Relaxed structures from a DFT study of atomic Al adsorbed on Co(0001)

They can include metastable forms and reference structures, such as a clean host or a free molecule. Learned potentials proposed many of the starting structures, and made any amorphous part.

A slab (AlCo64, net moment 103 μB), relaxed in rev-vdW-DF2 with the first 32 atoms held:
65
Lattice="9.913 0 0 -4.9565 8.5849 0 0 0 20" pbc="T T F"
Co 0 1.431 6
Co 2.478 1.431 6
Co 4.957 1.431 6
Co 7.435 1.431 6
Co -1.239 3.577 6
Co 1.239 3.577 6
Co 3.717 3.577 6
Co 6.196 3.577 6
Co -2.478 5.723 6
Co 0 5.723 6
Co 2.478 5.723 6
Co 4.957 5.723 6
Co -3.717 7.87 6
Co -1.239 7.87 6
Co 1.239 7.87 6
Co 3.717 7.87 6
Co 1.239 0.715 8.001
Co 3.717 0.715 8.001
Co 6.196 0.715 8.001
Co 8.674 0.715 8.001
Co 0 2.862 8.001
Co 2.478 2.862 8.001
Co 4.957 2.862 8.001
Co 7.435 2.862 8.001
Co -1.239 5.008 8.001
Co 1.239 5.008 8.001
Co 3.717 5.008 8.001
Co 6.196 5.008 8.001
Co -2.478 7.154 8.001
Co 0 7.154 8.001
Co 2.478 7.154 8.001
Co 4.957 7.154 8.001
Co 0.011 1.433 10.03
Co 2.486 1.428 10.039
Co 4.96 1.435 10.03
Co 7.441 1.427 10.047
Co -1.224 3.573 10.029
Co 6.194 3.572 10.03
Co -2.471 5.717 10.041
Co 0.008 5.719 10.039
Co 4.962 5.718 10.039
Co -3.711 7.866 10.04
Co -1.231 7.866 10.041
Co 1.25 7.858 10.03
Co 3.721 7.859 10.03
Co 1.246 3.573 10.052
Co 3.725 3.573 10.053
Co 2.485 5.719 10.052
Co 1.245 0.713 11.979
Co 3.72 0.714 11.979
Co 6.159 0.688 11.975
Co 8.717 0.69 11.975
Co -0.009 2.852 12.001
Co 2.483 2.858 11.987
Co 4.974 2.851 12.002
Co 7.44 2.907 11.975
Co -1.233 5.007 11.979
Co 1.242 5.006 11.986
Co 3.723 5.006 11.987
Co 6.199 5.006 11.979
Co 0.004 7.149 11.979
Co -2.474 7.152 11.977
Co 2.482 7.167 12.001
Co 4.961 7.15 11.979
Al 7.438 1.43 13.844

A slab (AlCo64, net moment 103.3 μB), relaxed in rev-vdW-DF2 with the first 32 atoms held:
65
Lattice="9.913 0 0 -4.9565 8.5849 0 0 0 20" pbc="T T F"
Co 0 1.431 6
Co 2.478 1.431 6
Co 4.957 1.431 6
Co 7.435 1.431 6
Co -1.239 3.577 6
Co 1.239 3.577 6
Co 3.717 3.577 6
Co 6.196 3.577 6
Co -2.478 5.723 6
Co 0 5.723 6
Co 2.478 5.723 6
Co 4.957 5.723 6
Co -3.717 7.87 6
Co -1.239 7.87 6
Co 1.239 7.87 6
Co 3.717 7.87 6
Co 1.239 0.715 8.001
Co 3.717 0.715 8.001
Co 6.196 0.715 8.001
Co 8.674 0.715 8.001
Co 0 2.862 8.001
Co 2.478 2.862 8.001
Co 4.957 2.862 8.001
Co 7.435 2.862 8.001
Co -1.239 5.008 8.001
Co 1.239 5.008 8.001
Co 3.717 5.008 8.001
Co 6.196 5.008 8.001
Co -2.478 7.154 8.001
Co 0 7.154 8.001
Co 2.478 7.154 8.001
Co 4.957 7.154 8.001
Co 0.007 1.427 10.04
Co 2.483 1.428 10.042
Co 4.963 1.423 10.034
Co 7.444 1.428 10.043
Co -1.232 3.571 10.043
Co 1.246 3.571 10.043
Co 3.722 3.573 10.036
Co 6.204 3.572 10.035
Co -2.468 5.722 10.034
Co 0.007 5.719 10.044
Co 2.482 5.721 10.034
Co 4.962 5.721 10.036
Co -3.713 7.867 10.042
Co -1.233 7.866 10.043
Co 1.246 7.866 10.044
Co 3.726 7.867 10.043
Co 1.243 0.713 11.979
Co 3.72 0.714 11.982
Co 6.199 0.714 11.983
Co 8.678 0.713 11.979
Co 4.959 2.827 11.983
Co 0.004 2.86 11.979
Co 2.493 2.865 11.998
Co 7.427 2.866 11.998
Co -1.236 5.005 11.982
Co 1.243 5.006 11.983
Co 3.693 5.022 11.985
Co 6.227 5.023 11.983
Co 4.96 7.14 11.998
Co -2.475 7.152 11.982
Co 0.004 7.152 11.986
Co 2.482 7.152 11.983
Al 4.961 4.291 13.878

A slab (AlCo64, net moment 103.1 μB), relaxed in rev-vdW-DF2 with the first 32 atoms held:
65
Lattice="9.913 0 0 -4.9565 8.5849 0 0 0 20" pbc="T T F"
Co 0 1.431 6
Co 2.478 1.431 6
Co 4.957 1.431 6
Co 7.435 1.431 6
Co -1.239 3.577 6
Co 1.239 3.577 6
Co 3.717 3.577 6
Co 6.196 3.577 6
Co -2.478 5.723 6
Co 0 5.723 6
Co 2.478 5.723 6
Co 4.957 5.723 6
Co -3.717 7.87 6
Co -1.239 7.87 6
Co 1.239 7.87 6
Co 3.717 7.87 6
Co 1.239 0.715 8.001
Co 3.717 0.715 8.001
Co 6.196 0.715 8.001
Co 8.674 0.715 8.001
Co 0 2.862 8.001
Co 2.478 2.862 8.001
Co 4.957 2.862 8.001
Co 7.435 2.862 8.001
Co -1.239 5.008 8.001
Co 1.239 5.008 8.001
Co 3.717 5.008 8.001
Co 6.196 5.008 8.001
Co -2.478 7.154 8.001
Co 0 7.154 8.001
Co 2.478 7.154 8.001
Co 4.957 7.154 8.001
Co 0.006 1.44 10.03
Co 2.482 1.434 10.038
Co 4.956 1.44 10.03
Co 7.438 1.432 10.047
Co -1.228 3.579 10.029
Co 6.19 3.578 10.03
Co -2.475 5.723 10.039
Co 0.004 5.725 10.038
Co 4.958 5.724 10.039
Co -3.716 7.872 10.04
Co -1.234 7.872 10.04
Co 1.247 7.865 10.03
Co 3.716 7.865 10.03
Co 1.242 3.579 10.051
Co 3.721 3.579 10.052
Co 2.481 5.726 10.051
Co 1.243 0.717 11.978
Co 3.717 0.717 11.978
Co 6.157 0.693 11.976
Co 8.716 0.694 11.977
Co -0.012 2.855 12.001
Co 2.48 2.86 11.985
Co 4.972 2.855 12.002
Co 7.437 2.909 11.976
Co -1.236 5.01 11.978
Co 1.24 5.01 11.986
Co 3.721 5.01 11.986
Co 6.196 5.01 11.978
Co -2.476 7.155 11.977
Co 0.002 7.153 11.978
Co 2.48 7.171 12.001
Co 4.958 7.154 11.978
Al 7.435 1.433 13.848
